Relaxed structures from a DFT study of N at the asymmetric 52.2° grain boundary (3 -4 0)/(2 -11 10) (Σ75) in fcc Cu

They can include metastable forms and reference structures, such as a clean host or a free molecule. Learned potentials proposed many of the starting structures, and made any amorphous part.

A form of the boundary (Cu249N4), relaxed in r2SCAN:
253
Lattice="9.1162 0 -0.0017 2.1037 10.5187 -0.0092 2.771 0.6196 30.3319" pbc="T T T"
Cu 0 0 0
Cu 1.41 7.016 0.012
Cu 6.658 0.489 0.37
Cu 7.363 3.999 0.371
Cu 8.063 7.503 0.354
Cu 4.204 0.978 0.711
Cu 4.911 4.491 0.72
Cu 5.61 7.991 0.703
Cu 1.752 1.465 1.054
Cu 2.452 4.982 1.051
Cu 3.157 8.486 1.073
Cu 8.402 1.958 1.426
Cu 9.122 5.481 1.438
Cu 9.815 8.972 1.444
Cu 5.961 2.457 1.8
Cu 6.668 5.965 1.794
Cu 7.357 9.455 1.801
Cu 3.515 2.948 2.145
Cu 4.206 6.454 2.127
Cu 4.906 9.94 2.143
Cu 1.044 3.432 2.453
Cu 1.76 6.952 2.518
Cu 2.444 10.439 2.489
Cu 6.987 0.395 2.885
Cu 7.726 3.952 2.875
Cu 8.42 7.437 2.856
Cu 4.549 0.9 3.205
Cu 5.283 4.439 3.237
Cu 5.95 7.908 3.216
Cu 2.11 1.386 3.533
Cu 2.803 4.913 3.524
Cu 3.501 8.4 3.589
Cu 8.72 1.877 3.897
Cu 9.495 5.422 3.942
Cu 10.162 8.901 3.968
Cu 6.321 2.407 4.277
Cu 7.046 5.937 4.339
Cu 7.677 9.338 4.334
Cu 4.529 6.362 4.626
Cu 3.902 2.892 4.658
Cu 5.232 9.855 4.663
Cu 1.364 3.334 4.868
Cu 2.784 10.371 4.954
Cu 2.114 6.894 5.083
Cu 7.271 0.272 5.431
Cu 8.091 3.941 5.388
Cu 8.803 7.362 5.364
Cu 4.88 0.82 5.643
Cu 6.191 7.804 5.747
Cu 5.715 4.456 5.795
Cu 2.493 1.345 6.005
Cu 3.053 4.769 5.961
Cu 3.836 8.341 6.169
Cu 8.987 1.778 6.329
Cu 9.825 5.357 6.509
Cu 10.493 8.885 6.498
Cu 6.645 2.321 6.684
Cu 7.94 9.132 6.892
Cu 7.476 6.123 7.078
Cu 4.586 6.178 7.1
Cu 1.538 3.142 7.236
Cu 5.529 9.872 7.211
Cu 4.349 3.041 7.252
Cu 3.182 10.448 7.373
Cu 2.314 6.906 7.702
Cu 8.262 3.799 7.84
Cu 5.28 0.718 7.961
Cu 7.748 0.488 8.165
N 7.689 7.751 8.311
Cu 2.805 4.669 8.392
Cu 5.76 7.743 8.407
Cu 2.951 1.544 8.512
N 11 9.407 8.476
Cu 5.996 4.823 8.55
Cu 9.488 8.188 8.712
Cu 6.46 2.495 9.048
Cu 9.665 5.539 9.033
Cu 3.631 8.655 9.159
Cu 10.007 3.104 9.49
Cu 1.073 0.678 9.619
Cu 4.111 6.222 9.591
Cu 7.266 9.273 9.691
Cu 4.335 3.544 9.848
Cu 7.524 6.593 9.904
Cu 4.717 1.139 10.167
Cu 7.859 4.155 10.267
Cu 11.047 7.116 10.437
Cu 10.622 9.657 10.43
Cu 8.189 1.68 10.491
Cu 2.287 4.686 10.782
Cu 5.056 10.163 10.8
Cu 5.459 7.741 10.915
Cu 2.591 2.15 10.971
Cu 5.771 5.183 11.136
Cu 8.906 8.162 11.379
Cu 8.599 10.682 11.424
Cu 6.113 2.708 11.468
Cu 9.266 5.694 11.59
Cu 9.611 3.208 11.908
Cu 3.334 8.701 11.852
Cu 9.956 0.685 11.998
Cu 3.698 6.231 12.081
Cu 4.002 3.722 12.344
Cu 6.832 9.251 12.337
Cu 4.353 1.225 12.516
Cu 7.169 6.723 12.489
Cu 7.514 4.245 12.789
Cu 10.325 9.714 12.893
Cu 7.859 1.729 12.958
Cu 10.685 7.238 12.962
Cu 11.02 4.756 13.25
Cu 2.245 2.253 13.448
Cu 5.095 7.765 13.445
Cu 4.722 10.25 13.384
Cu 5.417 5.263 13.68
Cu 5.762 2.774 13.923
Cu 8.564 8.265 13.909
Cu 8.225 10.776 13.923
Cu 8.92 5.78 14.125
Cu 9.616 0.776 14.449
Cu 9.253 3.283 14.38
Cu 12.096 8.783 14.393
Cu 3.322 6.293 14.583
Cu 3.653 3.798 14.852
Cu 6.477 9.308 14.881
Cu 4.006 1.302 14.957
Cu 6.824 6.797 15.033
Cu 7.162 4.316 15.3
Cu 9.979 9.811 15.376
Cu 7.509 1.805 15.452
Cu 10.332 7.315 15.481
Cu 10.663 4.819 15.75
Cu 1.89 2.329 15.94
Cu 4.369 10.337 15.884
Cu 4.732 7.83 15.953
Cu 5.065 5.332 16.208
Cu 5.76 0.336 16.41
Cu 5.421 2.848 16.424
Cu 8.223 8.339 16.41
Cu 8.569 5.849 16.653
Cu 9.263 0.863 16.949
Cu 8.891 3.348 16.888
Cu 11.74 8.86 16.885
Cu 2.965 6.357 17.083
Cu 3.66 1.399 17.44
Cu 3.3 3.875 17.371
Cu 6.126 9.384 17.375
Cu 6.471 6.868 17.544
Cu 6.816 4.39 17.844
Cu 9.633 9.888 17.817
Cu 7.153 1.862 17.996
Cu 9.983 7.39 17.989
Cu 10.287 4.881 18.252
Cu 4.03 10.428 18.335
Cu 4.374 7.904 18.425
Cu 10.651 2.412 18.481
Cu 4.72 5.419 18.743
Cu 5.386 0.43 18.909
Cu 7.872 8.405 18.865
Cu 5.08 2.95 18.954
Cu 8.214 5.93 19.197
Cu 8.527 3.372 19.418
Cu 11.394 8.963 19.361
Cu 8.929 0.95 19.533
Cu 11.698 6.427 19.551
Cu 5.796 9.433 19.842
Cu 3.363 1.456 19.903
Cu 2.938 3.997 19.896
Cu 6.126 6.958 20.066
Cu 9.268 9.974 20.166
Cu 6.462 4.52 20.429
Cu 9.65 7.569 20.485
Cu 6.72 1.84 20.642
Cu 9.874 4.89 20.742
Cu 12.912 10.435 20.714
Cu 3.978 8.009 20.843
Cu 10.354 2.457 21.174
Cu 4.32 5.573 21.3
Cu 7.525 8.618 21.285
Cu 4.497 2.925 21.621
Cu 7.99 6.29 21.783
Cu 11.035 9.569 21.821
N 2.985 1.706 21.857
Cu 8.225 3.37 21.926
Cu 11.18 6.444 21.941
N 6.296 3.362 22.022
Cu 6.238 10.625 22.168
Cu 8.705 10.395 22.372
Cu 5.723 7.313 22.493
Cu 11.671 4.207 22.631
Cu 10.803 0.665 22.96
Cu 8.456 1.241 23.122
Cu 12.447 7.97 23.097
Cu 9.637 8.072 23.081
Cu 9.399 4.935 23.233
Cu 6.509 4.99 23.255
Cu 6.045 1.981 23.441
Cu 7.341 8.791 23.649
Cu 3.492 2.228 23.835
Cu 4.16 5.755 23.824
Cu 4.999 9.335 24.004
Cu 10.149 2.772 24.164
Cu 11.492 9.768 24.328
Cu 10.932 6.344 24.372
Cu 8.271 6.657 24.538
Cu 7.794 3.309 24.586
Cu 9.106 10.293 24.69
Cu 5.894 7.172 24.945
Cu 6.714 10.841 24.902
Cu 5.182 3.75 24.969
Cu 11.871 4.219 25.25
Cu 11.201 0.741 25.379
Cu 12.621 7.779 25.465
Cu 8.754 1.257 25.67
Cu 9.456 4.75 25.707
Cu 10.083 8.221 25.675
Cu 6.308 1.774 25.999
Cu 6.939 5.175 25.994
Cu 7.664 8.706 26.056
Cu 3.823 2.212 26.365
Cu 4.49 5.691 26.39
Cu 5.265 9.236 26.436
Cu 10.485 2.713 26.744
Cu 11.182 6.199 26.809
Cu 11.876 9.727 26.8
Cu 8.035 3.205 27.117
Cu 8.703 6.673 27.096
Cu 9.436 10.212 27.128
Cu 6.998 10.718 27.448
Cu 5.566 3.676 27.477
Cu 6.259 7.161 27.458
Cu 11.542 0.674 27.844
Cu 12.225 4.161 27.815
Cu 12.942 7.681 27.88
Cu 9.08 1.173 28.19
Cu 9.779 4.659 28.206
Cu 10.47 8.164 28.188
Cu 6.628 1.658 28.532
Cu 7.318 5.148 28.539
Cu 8.024 8.656 28.533
Cu 4.17 2.14 28.889
Cu 4.864 5.632 28.895
Cu 5.583 9.155 28.907
Cu 10.828 2.627 29.26
Cu 11.534 6.131 29.282
Cu 12.233 9.648 29.279
Cu 8.375 3.122 29.629
Cu 9.074 6.622 29.613
Cu 9.781 10.135 29.622
Cu 5.922 3.609 29.979
Cu 6.623 7.114 29.961
Cu 7.327 10.623 29.963
Cu 12.576 4.097 30.321
